Relaxed crystal structures

V2SiO4 (P-3m1), relaxed in r2SCAN:
{"group": "P-3m1", "cell": {"a": 5.929, "c": 4.983}, "sites": [["V", "1a", 0, 0, 0], ["V", "3f", 0.5, 0, 0.5], ["Si", "2d", "1/3", "2/3", 0.0717], ["O", "2d", "1/3", "2/3", 0.7477], ["O", "6i", 0.188, 0.812, 0.2129]]}
